Relaxed point defects in Sm2O3 (P-3m1)

Each is one defect in a periodic cell, named by the atoms that it adds and removes. Nearby atoms may have rearranged, and its site needn't be the most stable one. Unless it was free, the lattice is the bulk crystal's, which may come from another functional.

One O vacancy (O35Sm24, charge +2), loosely relaxed in r2SCAN:
59
Lattice="7.5538 0 -5.9402 -3.7769 6.5417 -5.9402 3.7769 6.5417 5.9402" pbc="T T T"
O 5.636 5.387 -8.066
O 1.825 5.467 -7.985
Sm 3.727 4.378 -7.422
Sm 5.75 7.512 -7.265
Sm 1.74 7.622 -7.266
O 3.737 6.767 -6.121
O 2.081 9.739 -6.11
O 5.493 9.672 -6.116
O 7.485 6.414 -5.954
O -0.077 6.668 -5.956
O 7.553 0.052 -5.918
O 5.708 3.247 -5.918
O 1.925 3.28 -5.937
Sm 7.554 2.182 -4.741
Sm 1.883 5.432 -4.454
Sm 3.775 8.722 -4.482
Sm 7.569 8.729 -4.456
Sm 3.833 2.229 -4.445
Sm 5.794 5.386 -4.36
Sm -1.962 5.481 -4.444
Sm -0.12 8.648 -4.359
Sm 5.657 12.139 -4.361
O -0.022 4.394 -3.906
O 3.824 4.426 -3.877
O 1.857 7.626 -3.868
O 5.682 7.609 -3.867
O 3.787 10.931 -3.87
O 7.473 10.912 -3.874
O 5.809 1.221 -3.63
O 7.591 4.17 -3.625
O -2.071 7.695 -3.63
O 0 2.184 -2.154
O 3.731 2.237 -2.128
O 1.906 5.429 -2.132
O 9.508 5.463 -2.122
O 3.775 8.724 -2.097
O 7.563 8.753 -2.131
O 1.859 11.99 -2.132
O 5.706 5.499 -2.043
O 0.019 8.667 -2.043
Sm 1.888 1.091 -1.556
Sm -0.003 4.365 -1.553
Sm 9.441 7.633 -1.555
Sm 3.812 4.393 -1.48
Sm 1.927 7.602 -1.488
Sm 5.669 7.686 -1.488
Sm 0.009 10.858 -1.479
Sm 3.729 10.884 -1.488
Sm 7.614 4.496 -1.32
O 1.846 3.251 0.022
O 3.76 6.503 0.002
O 7.701 6.551 -0.015
O 1.861 9.844 0.004
Sm 3.775 8.722 1.443
Sm 1.898 5.376 1.498
Sm 5.648 5.459 1.484
O 1.868 7.6 2.035
O 5.701 7.63 2.032
O 3.805 4.292 2.071

One O vacancy (O35Sm24), relaxed in r2SCAN:
59
Lattice="7.5538 0 -5.9402 -3.7769 6.5417 -5.9402 3.7769 6.5417 5.9402" pbc="T T T"
O 5.658 5.452 -8.055
O 1.881 5.461 -8.038
Sm 3.77 4.363 -7.416
Sm 1.883 7.642 -7.424
Sm 5.659 7.626 -7.423
O 3.783 6.556 -5.956
O 5.654 9.816 -5.956
O 1.888 3.273 -5.942
O 5.647 3.284 -5.944
O 7.547 6.513 -5.915
O -0.029 6.558 -5.915
O 7.55 13.064 -5.943
Sm 3.788 2.19 -4.463
Sm 7.553 2.182 -4.531
Sm 5.675 5.448 -4.459
Sm -1.903 5.46 -4.464
Sm 1.879 5.456 -4.469
Sm -0.01 8.717 -4.46
Sm 3.775 8.722 -4.487
Sm 7.55 8.714 -4.47
Sm 5.661 12.006 -4.46
O 5.699 1.116 -3.799
O 7.554 4.319 -3.799
O -0.009 4.363 -3.843
O 3.774 4.374 -3.836
O 1.887 7.635 -3.837
O 5.66 7.631 -3.836
O -1.926 7.651 -3.801
O 3.778 10.901 -3.836
O 7.544 10.896 -3.839
O -0.001 2.182 -2.11
O 3.776 2.19 -2.112
O 9.445 5.45 -2.114
O 1.882 5.454 -2.109
O 5.673 5.457 -2.097
O -0.004 8.716 -2.1
O 3.775 8.724 -2.102
O 7.553 8.722 -2.109
O 1.889 11.998 -2.109
Sm 1.894 1.093 -1.487
Sm -0.009 4.367 -1.487
Sm 3.778 4.368 -1.473
Sm 7.563 4.366 -1.482
Sm 1.89 7.633 -1.477
Sm 5.661 7.639 -1.478
Sm 9.438 7.627 -1.486
Sm -0.001 10.899 -1.472
Sm 3.772 10.902 -1.478
O 1.906 3.284 0.001
O 5.666 3.266 -0.01
O 3.775 6.541 -0.001
O 7.588 6.558 0.026
O 1.883 9.811 -0.003
Sm 1.888 5.437 1.477
Sm 5.67 5.451 1.473
Sm 3.775 8.721 1.47
O 3.785 4.358 2.108
O 1.887 7.625 2.098
O 5.67 7.635 2.096

One O vacancy (O35Sm24, charge -2), relaxed in r2SCAN:
59
Lattice="7.5538 0 -5.9402 -3.7769 6.5417 -5.9402 3.7769 6.5417 5.9402" pbc="T T T"
O 1.876 5.458 -8.053
O 5.669 5.445 -7.999
Sm 1.986 7.749 -7.509
Sm 3.758 4.385 -7.381
Sm 5.715 7.623 -7.398
O 3.773 6.554 -5.958
O 1.927 9.786 -5.986
O 5.623 3.299 -5.895
O 5.736 9.753 -5.929
O -0.172 6.488 -5.848
Sm 1.819 5.476 -4.487
Sm -0.057 8.716 -4.498
Sm 3.778 8.692 -4.515
Sm 7.55 8.69 -4.452
Sm 5.678 11.908 -4.502
Sm 3.882 2.186 -4.384
Sm 7.473 2.261 -4.432
Sm 5.641 5.362 -4.388
Sm -1.92 5.467 -4.433
O 5.722 0.945 -3.912
O 3.654 4.394 -3.866
O 7.668 4.467 -3.934
O 1.864 7.643 -3.875
O 3.772 10.879 -3.88
O -0.025 4.366 -3.774
O 5.664 7.62 -3.823
O -1.965 7.658 -3.773
O 7.555 10.865 -3.787
O 0.006 8.724 -2.158
O 1.896 11.99 -2.164
O 3.726 2.067 -2.057
O 9.452 5.434 -2.115
O 1.904 5.461 -2.095
O 3.761 8.744 -2.142
O 7.558 8.732 -2.07
O -0.028 2.189 -2.04
O 5.658 5.555 -2.047
Sm 7.478 4.28 -1.585
Sm 3.855 4.271 -1.539
Sm 1.89 7.64 -1.499
Sm 0.013 10.9 -1.503
Sm 3.775 10.919 -1.499
Sm 1.848 1.055 -1.441
Sm 0.03 4.376 -1.432
Sm 9.415 7.593 -1.436
Sm 5.654 7.69 -1.448
O 1.974 3.29 -0.016
O 0.073 6.62 -0.024
O 3.79 6.646 0.036
O 7.548 6.612 0.039
O 1.882 9.812 -0.006
O 5.571 9.869 -0.026
O 0.022 12.928 -0.037
Sm 5.707 5.499 1.433
Sm 1.978 5.495 1.451
Sm 3.783 8.742 1.506
O 3.833 4.361 2.057
O 5.661 7.664 2.12
O 1.903 7.654 2.152

One O vacancy (O35Sm24, charge -4), loosely relaxed in r2SCAN:
59
Lattice="7.5538 0 -5.9402 -3.7769 6.5417 -5.9402 3.7769 6.5417 5.9402" pbc="T T T"
O 1.859 5.434 -8.084
O 5.669 5.471 -7.916
Sm 1.999 7.663 -7.454
Sm 5.778 7.754 -7.471
Sm 3.745 4.36 -7.37
O 5.827 9.851 -5.961
O 5.325 3.209 -5.935
O -0.103 6.364 -5.879
O 1.853 9.767 -5.931
O 3.648 6.297 -5.816
O 7.517 4.514 -4.831
Sm 3.74 8.674 -4.561
Sm 7.56 8.71 -4.495
Sm -0.059 8.785 -4.457
Sm 5.718 11.945 -4.502
Sm 7.6 2.281 -4.42
Sm -1.872 5.389 -4.421
Sm 1.822 5.436 -4.427
Sm 5.504 5.355 -4.399
Sm 3.894 2.139 -4.343
O 3.786 10.874 -3.95
O 1.878 7.608 -3.854
O 5.639 7.598 -3.906
O 5.808 0.979 -3.844
O -1.9 7.532 -3.85
O 7.575 10.892 -3.784
O -0.015 4.347 -3.695
O 3.618 4.313 -3.714
O 3.805 8.75 -2.18
O 7.494 8.723 -2.151
O 0.144 8.814 -2.181
O 1.881 11.964 -2.169
O 5.72 5.505 -2.053
O 9.264 5.561 -2.138
O 3.781 2.015 -2.013
O -0.026 2.224 -1.918
O 1.92 5.449 -1.948
Sm -0.151 10.959 -1.599
Sm 7.546 4.119 -1.482
Sm 3.873 4.22 -1.455
Sm 1.926 7.667 -1.472
Sm 5.652 7.654 -1.48
Sm 3.76 10.908 -1.498
Sm 1.856 1.042 -1.387
Sm 9.364 7.685 -1.402
Sm 0.02 4.417 -1.296
O 0.139 6.931 -0.092
O -0.027 12.874 -0.078
O 2.115 3.151 -0.043
O 3.858 6.693 0.048
O 5.55 9.858 0.002
O 7.526 6.777 0.12
O 2.013 9.804 0.05
Sm 5.724 5.539 1.435
Sm 1.913 5.505 1.469
Sm 3.796 8.755 1.541
O 3.836 4.477 1.993
O 1.921 7.694 2.179
O 5.65 7.676 2.212

One O vacancy (O35Sm24, charge -3, atomic moments summing to 0.5 μB), loosely relaxed in r2SCAN:
59
Lattice="7.5538 0 -5.9402 -3.7769 6.5417 -5.9402 3.7769 6.5417 5.9402" pbc="T T T"
O 1.862 5.44 -8.067
O 5.685 5.464 -7.904
Sm 2.013 7.679 -7.473
Sm 3.754 4.358 -7.364
Sm 5.775 7.706 -7.436
O 5.817 9.842 -5.953
O 5.371 3.184 -5.937
O -0.114 6.41 -5.864
O 1.863 9.784 -5.937
O 3.682 6.342 -5.835
O 7.565 4.506 -4.795
Sm -0.031 8.75 -4.493
Sm 3.754 8.671 -4.53
Sm 7.555 8.721 -4.479
Sm 5.707 11.933 -4.486
Sm 3.884 2.138 -4.367
Sm 7.559 2.263 -4.429
Sm -1.877 5.421 -4.409
Sm 1.83 5.439 -4.437
Sm 5.534 5.357 -4.397
O 5.787 0.972 -3.859
O 1.881 7.611 -3.855
O 5.645 7.6 -3.882
O 3.775 10.875 -3.931
O -1.907 7.585 -3.812
O 7.582 10.902 -3.772
O 3.632 4.32 -3.743
O -0.018 4.361 -3.706
O 9.295 5.484 -2.179
O 0.074 8.802 -2.203
O 3.795 8.752 -2.161
O 1.883 11.973 -2.161
O 5.716 5.51 -2.051
O 7.5 8.719 -2.134
O 3.792 2.02 -2.039
O 1.912 5.454 -1.965
O -0.031 2.214 -1.939
Sm -0.094 10.957 -1.561
Sm 3.863 4.226 -1.48
Sm 1.903 7.677 -1.484
Sm 5.649 7.66 -1.469
Sm 3.764 10.914 -1.487
Sm 1.865 1.058 -1.404
Sm 7.512 4.156 -1.449
Sm 9.365 7.649 -1.418
Sm 0.028 4.393 -1.299
O 2.129 3.144 -0.054
O 0.125 6.932 -0.092
O -0.033 12.896 -0.072
O 1.971 9.826 0.033
O 5.556 9.859 0.006
O 3.818 6.674 0.057
O 7.525 6.727 0.101
Sm 1.95 5.544 1.429
Sm 5.705 5.526 1.449
Sm 3.792 8.767 1.538
O 3.806 4.435 2.022
O 1.916 7.691 2.173
O 5.643 7.672 2.189

One O vacancy (O35Sm24, charge -1, atomic moments summing to 0.5 μB), relaxed in r2SCAN:
59
Lattice="7.5538 0 -5.9402 -3.7769 6.5417 -5.9402 3.7769 6.5417 5.9402" pbc="T T T"
O 5.669 5.448 -8.021
O 1.878 5.468 -8.043
Sm 1.948 7.71 -7.473
Sm 3.764 4.38 -7.4
Sm 5.695 7.626 -7.41
O 3.781 6.552 -5.952
O 1.919 9.791 -5.969
O 5.63 3.296 -5.908
O -0.116 6.515 -5.872
O 5.704 9.781 -5.937
Sm 7.51 2.224 -4.471
Sm 1.854 5.461 -4.477
Sm -0.034 8.713 -4.477
Sm 3.777 8.707 -4.501
Sm 7.55 8.708 -4.46
Sm 5.671 11.954 -4.483
Sm 3.826 2.179 -4.429
Sm 5.66 5.418 -4.43
Sm -1.907 5.467 -4.446
O 5.701 1.02 -3.869
O 7.62 4.405 -3.879
O 1.876 7.633 -3.859
O 3.778 10.889 -3.859
O -0.012 4.363 -3.801
O 3.725 4.381 -3.848
O 5.664 7.627 -3.831
O -1.947 7.658 -3.786
O 7.552 10.884 -3.808
O 3.742 2.127 -2.093
O -0.017 2.183 -2.068
O 9.444 5.439 -2.111
O 1.9 5.452 -2.097
O 5.663 5.511 -2.084
O 0.005 8.724 -2.134
O 3.768 8.735 -2.123
O 7.555 8.73 -2.085
O 1.893 11.991 -2.141
Sm 1.87 1.068 -1.46
Sm 3.819 4.314 -1.508
Sm 7.51 4.307 -1.541
Sm 0.014 4.368 -1.457
Sm 1.89 7.636 -1.488
Sm 9.424 7.608 -1.46
Sm 5.657 7.663 -1.464
Sm 0.007 10.902 -1.488
Sm 3.778 10.913 -1.488
O 1.946 3.279 -0.006
O 0.037 6.579 0
O 3.783 6.597 0.018
O 7.556 6.589 0.035
O 1.883 9.813 -0.004
O 5.614 9.844 -0.013
O 0.014 12.99 -0.02
Sm 1.938 5.47 1.465
Sm 5.691 5.474 1.452
Sm 3.777 8.732 1.488
O 3.81 4.36 2.078
O 1.895 7.641 2.131
O 5.66 7.649 2.108

One O vacancy (O35Sm24, charge +1, atomic moments summing to 0.4 μB), relaxed in r2SCAN:
59
Lattice="7.5538 0 -5.9402 -3.7769 6.5417 -5.9402 3.7769 6.5417 5.9402" pbc="T T T"
O 5.643 5.432 -8.063
O 1.861 5.471 -8.017
Sm 3.749 4.368 -7.418
Sm 1.836 7.639 -7.352
Sm 5.684 7.587 -7.353
O 3.765 6.642 -6.008
O 1.975 9.773 -6.009
O 5.584 9.756 -6.007
O 7.549 0.036 -5.932
O 1.913 3.283 -5.942
O 5.695 3.259 -5.933
O 7.491 6.478 -5.941
O -0.027 6.627 -5.942
Sm 7.552 2.182 -4.63
Sm 3.811 2.208 -4.459
Sm -1.931 5.469 -4.459
Sm 1.89 5.452 -4.465
Sm 3.775 8.723 -4.462
Sm 7.55 8.724 -4.466
Sm 5.726 5.431 -4.425
Sm -0.051 8.68 -4.426
Sm 5.651 12.06 -4.426
O -0.014 4.382 -3.881
O 3.798 4.394 -3.853
O 7.512 10.907 -3.855
O 1.876 7.632 -3.831
O 5.669 7.622 -3.829
O 3.78 10.913 -3.831
O 5.742 1.157 -3.731
O 7.568 4.262 -3.73
O -1.984 7.668 -3.732
O -0.001 2.183 -2.143
O 3.767 2.211 -2.122
O 1.89 5.441 -2.116
O 9.469 5.446 -2.12
O 5.692 5.467 -2.075
O -0.004 8.694 -2.076
O 3.775 8.725 -2.08
O 7.561 8.734 -2.116
O 1.875 11.999 -2.116
Sm 1.898 1.099 -1.521
Sm -0.014 4.368 -1.521
Sm 3.792 4.383 -1.477
Sm 1.9 7.62 -1.474
Sm 9.441 7.621 -1.52
Sm 5.67 7.654 -1.473
Sm 0.007 10.879 -1.475
Sm 3.756 10.901 -1.474
Sm 7.582 4.405 -1.411
O 1.861 3.254 0.008
O 3.769 6.514 -0.002
O 7.641 6.525 0
O 1.865 9.832 -0.002
Sm 1.892 5.408 1.482
Sm 5.661 5.448 1.475
Sm 3.775 8.723 1.453
O 3.791 4.326 2.09
O 1.875 7.611 2.06
O 5.687 7.632 2.058
